Relaxed structures from a DFT study of one Ga atom on free-standing monolayer GaSe with one Se vacancy in the upper face

They can include metastable forms and reference structures, such as a clean host or a free molecule. Learned potentials proposed many of the starting structures, and made any amorphous part.

A slab (Ga33Se31, net moment 1 μB), relaxed in r2SCAN+rVV10:
64
Lattice="15.0029 0 0 -7.5014 12.9929 0 0 0 19" pbc="T T F"
Se 7.497 12.951 6.557
Se 3.729 0.003 6.733
Se 11.273 0.004 6.73
Se 5.616 3.23 6.744
Se 9.383 3.23 6.745
Se -1.859 3.288 6.677
Se 1.854 3.283 6.68
Se -3.745 6.499 6.728
Se -0.001 6.549 6.715
Se 3.741 6.495 6.727
Se 7.501 6.459 6.725
Se 5.626 9.72 6.714
Se 9.375 9.722 6.715
Se -1.879 9.772 6.722
Se 1.877 9.771 6.718
Se 7.501 0.019 6.789
Ga 1.795 1.087 7.799
Ga 13.202 1.095 7.8
Ga 7.501 10.85 7.842
Ga 5.587 1.073 7.917
Ga 9.416 1.072 7.915
Ga 3.729 4.322 7.872
Ga 7.5 4.301 7.899
Ga 11.27 4.325 7.871
Ga -0.002 4.38 7.861
Ga -1.881 7.61 7.883
Ga 1.879 7.611 7.882
Ga 5.63 7.558 7.873
Ga 9.369 7.561 7.875
Ga -3.769 10.824 7.879
Ga 0 10.828 7.902
Ga 3.766 10.824 7.875
Ga 1.424 1.118 10.218
Ga 13.578 1.122 10.218
Ga 3.719 4.308 10.303
Ga 7.499 4.273 10.333
Ga 11.279 4.314 10.303
Ga -0.001 4.432 10.3
Ga 5.634 7.523 10.301
Ga 9.365 7.53 10.303
Ga -1.89 7.635 10.317
Ga 1.889 7.636 10.316
Ga -3.811 10.842 10.306
Ga 0.001 10.844 10.332
Ga 3.809 10.84 10.301
Ga 7.499 10.867 10.306
Ga 5.52 1.075 10.353
Ga 9.48 1.076 10.351
Se 3.448 0.032 11.393
Se 11.56 0.029 11.391
Se -1.819 3.26 11.438
Se 1.814 3.253 11.44
Se 5.643 9.695 11.449
Se 7.502 0.018 11.473
Se 5.587 3.233 11.497
Se 9.413 3.234 11.496
Se 7.5 6.444 11.478
Se -3.738 6.487 11.466
Se 3.733 6.483 11.465
Se 0 6.581 11.475
Se 9.356 9.701 11.453
Se -1.909 9.804 11.481
Se 1.91 9.804 11.482
Ga 7.455 12.678 12.443

A slab (Ga33Se31, net moment 1 μB), relaxed in r2SCAN+rVV10:
64
Lattice="15.0029 0 0 -7.5014 12.9929 0 0 0 19" pbc="T T F"
Se -7.454 12.973 6.353
Se 1.871 3.305 6.519
Se 5.59 9.733 6.548
Se -3.714 12.982 6.516
Se 5.637 3.248 6.597
Se 9.389 3.228 6.624
Se 13.145 3.208 6.636
Se -0.027 6.497 6.592
Se 3.736 6.509 6.591
Se 7.501 6.476 6.604
Se 11.242 6.458 6.643
Se -1.9 9.734 6.581
Se 1.833 9.737 6.568
Se 9.364 9.715 6.569
Se 0.011 12.991 6.618
Se 3.779 12.986 6.652
Ga 1.871 1.09 7.593
Ga 7.481 10.881 7.63
Ga 13.26 0.999 7.738
Ga 5.61 1.074 7.741
Ga 3.742 4.33 7.724
Ga 1.845 7.582 7.743
Ga 5.622 7.587 7.719
Ga -3.774 10.835 7.713
Ga 3.714 10.79 7.733
Ga 9.392 1.065 7.781
Ga 0.009 4.334 7.762
Ga 7.511 4.314 7.769
Ga 11.274 4.283 7.797
Ga -1.889 7.581 7.764
Ga 9.366 7.574 7.766
Ga -0.031 10.814 7.752
Ga 1.634 1.182 10.044
Ga 13.958 0.788 10.083
Ga -3.85 10.874 10.14
Ga 7.322 11.07 10.084
Ga 5.533 1.086 10.175
Ga 9.353 1.086 10.214
Ga 11.316 4.222 10.227
Ga -0.006 4.34 10.199
Ga 3.748 4.335 10.156
Ga 7.519 4.308 10.203
Ga 5.624 7.526 10.152
Ga -1.918 7.595 10.195
Ga 1.826 7.584 10.179
Ga 9.334 7.61 10.197
Ga -0.074 10.822 10.186
Ga 3.664 10.8 10.158
Se 3.535 0.059 11.245
Se 3.861 12.979 11.204
Se 13.24 3.04 11.275
Se 5.611 3.249 11.334
Se 1.886 3.271 11.327
Se 3.728 6.509 11.322
Se 11.231 6.471 11.335
Se 5.581 9.745 11.295
Se -1.983 9.779 11.331
Se 9.211 9.877 11.253
Se -0.066 12.989 11.342
Se 9.389 3.225 11.394
Se -0.042 6.51 11.354
Se 7.483 6.488 11.357
Se 1.804 9.741 11.352
Ga 6.101 12.297 12.647

A slab (Ga33Se31, net moment 1 μB), relaxed in r2SCAN+rVV10:
64
Lattice="15.0029 0 0 -7.5014 12.9929 0 0 0 19" pbc="T T F"
Ga 13.051 1.093 6.131
Se 7.418 12.982 7.929
Se -5.591 9.726 7.996
Se 5.607 9.7 7.998
Se 1.883 9.756 8.048
Se 3.689 0 8.121
Se 7.475 0.012 8.102
Se 11.252 0.024 8.122
Se 1.854 3.222 8.118
Se 5.595 3.233 8.082
Se -1.873 3.251 8.099
Se 9.351 3.255 8.062
Se -3.739 6.49 8.069
Se 0.009 6.502 8.063
Se 3.741 6.469 8.085
Se 7.492 6.478 8.057
Se -1.863 9.754 8.058
Ga 7.463 4.325 9.235
Ga 11.209 4.339 9.235
Ga -1.861 7.593 9.226
Ga 1.882 7.593 9.227
Ga 5.621 7.566 9.218
Ga 9.369 7.585 9.197
Ga -3.753 10.805 9.24
Ga 0.008 10.822 9.236
Ga 3.776 10.776 9.216
Ga 7.502 10.778 9.151
Ga 1.775 1.046 9.294
Ga 5.575 1.079 9.267
Ga 9.33 1.117 9.256
Ga 3.734 4.312 9.27
Ga 0.031 4.368 9.275
Ga 13.167 1.079 9.357
Ga 9.37 7.587 11.628
Ga 3.849 10.879 11.646
Ga 7.719 11.081 11.601
Ga 1.229 0.697 11.683
Ga 5.515 1.064 11.698
Ga 9.444 1.093 11.691
Ga 3.68 4.266 11.701
Ga 7.463 4.311 11.669
Ga 11.256 4.323 11.668
Ga 0.01 4.357 11.716
Ga -1.847 7.604 11.659
Ga 1.908 7.62 11.661
Ga 5.662 7.633 11.652
Ga -3.735 10.821 11.676
Ga 0.041 10.838 11.666
Ga 13.526 1.124 11.789
Se 5.785 9.875 12.725
Se 7.504 0.014 12.799
Se 11.436 0.054 12.763
Se 1.788 3.1 12.766
Se 5.591 3.233 12.847
Se 9.37 3.26 12.824
Se -3.744 6.511 12.778
Se 0.035 6.546 12.825
Se 3.768 6.509 12.795
Se 7.506 6.494 12.797
Se -5.603 9.725 12.809
Se -1.835 9.761 12.824
Se 1.959 9.798 12.801
Se -3.948 12.984 12.756
Se -1.875 3.315 12.869

A slab (Ga33Se31, net moment 1 μB), relaxed in r2SCAN+rVV10:
64
Lattice="15.0029 0 0 -7.5014 12.9929 0 0 0 19" pbc="T T F"
Ga -0.001 2.182 6.185
Se -5.583 9.695 7.919
Se 5.578 9.696 7.919
Se 7.5 12.935 7.866
Se 3.722 0.006 8.046
Se 11.277 0.006 8.046
Se 5.617 3.228 8.031
Se 9.383 3.228 8.032
Se -3.733 6.477 8.023
Se -0.002 6.505 8.029
Se 3.73 6.477 8.022
Se 7.5 6.463 8.003
Se -1.873 9.755 8.012
Se 1.869 9.755 8.011
Se 7.5 0.015 8.074
Se -1.846 3.236 8.117
Se 1.842 3.237 8.116
Ga 5.625 7.573 9.145
Ga 9.373 7.573 9.146
Ga 7.5 10.69 9.103
Ga 5.596 1.069 9.223
Ga 9.403 1.069 9.223
Ga 3.798 4.347 9.216
Ga 7.5 4.311 9.186
Ga 11.202 4.347 9.217
Ga -1.875 7.602 9.188
Ga 1.871 7.601 9.188
Ga -3.77 10.807 9.166
Ga -0.002 10.823 9.196
Ga 3.766 10.807 9.167
Ga 1.804 0.991 9.25
Ga 13.196 0.99 9.251
Ga -0.002 4.401 9.287
Ga 3.712 4.307 11.648
Ga 7.5 4.297 11.618
Ga 11.287 4.306 11.649
Ga -1.883 7.633 11.623
Ga 1.878 7.632 11.622
Ga 5.644 7.599 11.578
Ga 9.354 7.6 11.579
Ga -0.002 10.847 11.625
Ga -3.818 10.855 11.6
Ga 3.813 10.854 11.601
Ga 7.497 11.047 11.561
Ga 1.331 1.009 11.671
Ga 13.67 1.004 11.671
Ga 5.512 1.071 11.656
Ga 9.487 1.071 11.656
Ga -0.002 4.413 11.718
Se 3.498 0.028 12.709
Se 11.501 0.027 12.71
Se -3.759 6.515 12.741
Se 3.754 6.515 12.74
Se 7.499 6.482 12.735
Se 5.683 9.767 12.719
Se 9.314 9.768 12.718
Se 7.5 0.022 12.758
Se -1.838 3.238 12.79
Se 1.836 3.24 12.791
Se 5.605 3.243 12.79
Se 9.394 3.243 12.79
Se -0.002 6.597 12.815
Se -1.913 9.804 12.765
Se 1.908 9.803 12.765

A slab (Ga33Se31, net moment 1 μB), relaxed in r2SCAN+rVV10:
64
Lattice="15.0029 0 0 -7.5014 12.9929 0 0 0 19" pbc="T T F"
Ga 5.541 11.954 6.18
Se -7.45 12.956 7.858
Se 3.78 0.005 7.972
Se 9.404 3.237 8.045
Se 1.875 3.295 7.966
Se 5.644 3.252 8.021
Se -0.014 6.506 8.026
Se 3.739 6.503 8.028
Se 7.511 6.482 8.027
Se -1.885 9.749 8.014
Se 5.585 9.735 8.04
Se 9.38 9.718 7.994
Se 1.861 9.754 8.031
Se 7.52 0.004 8.053
Se -1.846 3.204 8.087
Se 11.256 6.465 8.065
Se 3.799 12.984 8.183
Ga 1.927 1.131 9.139
Ga 5.618 1.085 9.182
Ga 0.022 4.348 9.21
Ga 3.751 4.323 9.165
Ga 7.519 4.317 9.196
Ga 11.283 4.299 9.24
Ga 5.629 7.514 9.193
Ga -1.88 7.592 9.198
Ga 1.852 7.585 9.194
Ga 9.384 7.58 9.198
Ga -3.764 10.839 9.158
Ga -0.023 10.821 9.203
Ga 7.525 10.833 9.177
Ga 13.293 1.048 9.295
Ga 9.335 1.117 9.258
Ga 3.705 10.77 9.286
Ga 1.529 1.143 11.593
Ga 5.553 1.091 11.616
Ga -0.006 4.347 11.647
Ga 3.748 4.326 11.597
Ga 7.535 4.31 11.629
Ga -1.908 7.613 11.63
Ga 1.837 7.597 11.63
Ga 5.629 7.594 11.628
Ga 9.341 7.636 11.631
Ga -0.053 10.831 11.637
Ga -3.848 10.882 11.586
Ga 7.289 11.106 11.623
Ga 13.824 0.706 11.671
Ga 9.472 1.055 11.689
Ga 11.331 4.247 11.671
Ga 3.711 10.813 11.714
Se 3.552 0.068 12.68
Se -1.769 3.086 12.735
Se 3.737 6.503 12.744
Se 9.229 9.881 12.702
Se 3.929 12.991 12.729
Se 7.477 0.011 12.761
Se 9.407 3.232 12.813
Se 1.883 3.288 12.78
Se 5.627 3.256 12.763
Se -0.037 6.526 12.788
Se 7.497 6.491 12.77
Se 11.236 6.496 12.763
Se 1.806 9.744 12.82
Se 5.602 9.727 12.809
Se -1.971 9.794 12.765

A slab (Ga33Se31, net moment 1 μB), relaxed in r2SCAN+rVV10:
64
Lattice="15.0029 0 0 -7.5014 12.9929 0 0 0 19" pbc="T T F"
Se -5.592 9.71 7.047
Se 5.589 9.708 7.05
Se 7.494 0.004 7.134
Se 5.613 3.237 7.138
Se 9.381 3.239 7.136
Se -1.864 3.263 7.105
Se 1.855 3.254 7.123
Se -3.74 6.483 7.113
Se -0.001 6.497 7.149
Se 3.735 6.478 7.116
Se 7.498 6.486 7.123
Se -1.881 9.752 7.146
Se 1.877 9.752 7.145
Se -3.753 12.983 7.13
Se 3.738 12.985 7.115
Se 7.486 12.938 7.308
Ga 1.906 1.103 8.304
Ga 5.617 1.072 8.298
Ga 9.377 1.072 8.292
Ga 13.061 1.122 8.309
Ga -0.008 4.329 8.305
Ga 3.735 4.325 8.287
Ga 7.498 4.323 8.281
Ga 11.263 4.327 8.28
Ga -1.885 7.58 8.289
Ga 1.881 7.581 8.289
Ga 5.609 7.575 8.261
Ga 9.388 7.577 8.259
Ga 7.5 10.628 8.299
Ga -3.783 10.814 8.286
Ga -0.001 10.834 8.294
Ga 3.778 10.822 8.281
Ga 5.628 1.082 10.732
Ga 9.376 1.082 10.727
Ga 2 1.253 10.746
Ga 13.014 1.268 10.75
Ga 7.499 4.325 10.708
Ga -0.006 4.359 10.747
Ga 3.758 4.362 10.721
Ga 11.243 4.364 10.714
Ga -1.888 7.596 10.718
Ga 1.888 7.598 10.718
Ga 5.613 7.57 10.697
Ga 9.391 7.565 10.695
Ga 7.521 10.621 10.73
Ga -3.79 10.829 10.727
Ga 0.002 10.842 10.721
Ga 3.796 10.84 10.722
Ga 7.486 12.936 11.177
Se 7.501 6.492 11.844
Se 3.751 0.005 11.915
Se 7.501 0.005 11.896
Se 11.25 0.012 11.91
Se 1.893 3.342 11.949
Se 5.622 3.253 11.876
Se 9.378 3.254 11.869
Se -3.753 6.504 11.88
Se 0.001 6.537 11.876
Se 3.751 6.506 11.884
Se 5.6 9.676 11.916
Se 9.417 9.662 11.927
Se -1.884 9.767 11.866
Se 1.892 9.77 11.862
Se -1.905 3.357 11.953

A slab (Ga33Se31, net moment 1 μB), relaxed in r2SCAN+rVV10:
64
Lattice="15.0029 0 0 -7.5014 12.9929 0 0 0 19" pbc="T T F"
Se -0.003 0.072 6.975
Se -5.585 9.74 7.134
Se 5.581 9.74 7.137
Se 3.736 0.05 7.185
Se 7.5 0.05 7.238
Se 11.266 0.051 7.192
Se -1.857 3.315 7.206
Se 1.853 3.316 7.201
Se 5.606 3.27 7.22
Se 9.395 3.27 7.223
Se -3.706 6.499 7.168
Se 3.703 6.499 7.168
Se 7.5 6.474 7.221
Se -0.002 6.561 7.22
Se -1.864 9.788 7.181
Se 1.861 9.788 7.183
Ga 7.501 10.952 8.177
Ga 1.808 1.113 8.294
Ga 13.194 1.113 8.301
Ga 5.599 7.566 8.324
Ga 9.401 7.567 8.324
Ga -3.748 10.865 8.314
Ga 3.745 10.864 8.317
Ga 5.598 1.108 8.382
Ga 9.401 1.108 8.385
Ga 7.499 4.309 8.377
Ga 0 4.403 8.389
Ga 3.731 4.365 8.373
Ga 11.269 4.366 8.376
Ga -1.886 7.632 8.36
Ga 1.883 7.631 8.36
Ga -0.002 10.863 8.365
Ga 7.5 9.108 9.884
Ga 1.433 1.172 10.728
Ga 13.566 1.171 10.737
Ga -3.797 10.903 10.737
Ga 3.793 10.904 10.74
Ga 5.523 1.1 10.814
Ga 9.475 1.101 10.816
Ga 3.712 4.343 10.813
Ga 7.499 4.273 10.806
Ga 11.286 4.343 10.816
Ga -0.003 4.457 10.826
Ga 5.541 7.471 10.783
Ga 9.457 7.47 10.782
Ga -1.889 7.668 10.799
Ga 1.885 7.668 10.799
Ga -0.002 10.881 10.797
Ga 7.502 11.592 10.842
Se 5.711 9.816 11.816
Se 9.29 9.815 11.817
Se 3.491 0.075 11.85
Se 7.499 0.052 11.935
Se 11.504 0.075 11.855
Se 7.499 6.46 11.924
Se -1.921 9.843 11.94
Se 1.917 9.842 11.942
Se -1.824 3.294 11.972
Se 1.819 3.292 11.969
Se 5.589 3.257 11.974
Se 9.408 3.258 11.977
Se -3.687 6.51 12.025
Se 3.683 6.509 12.025
Se -0.002 6.628 11.966
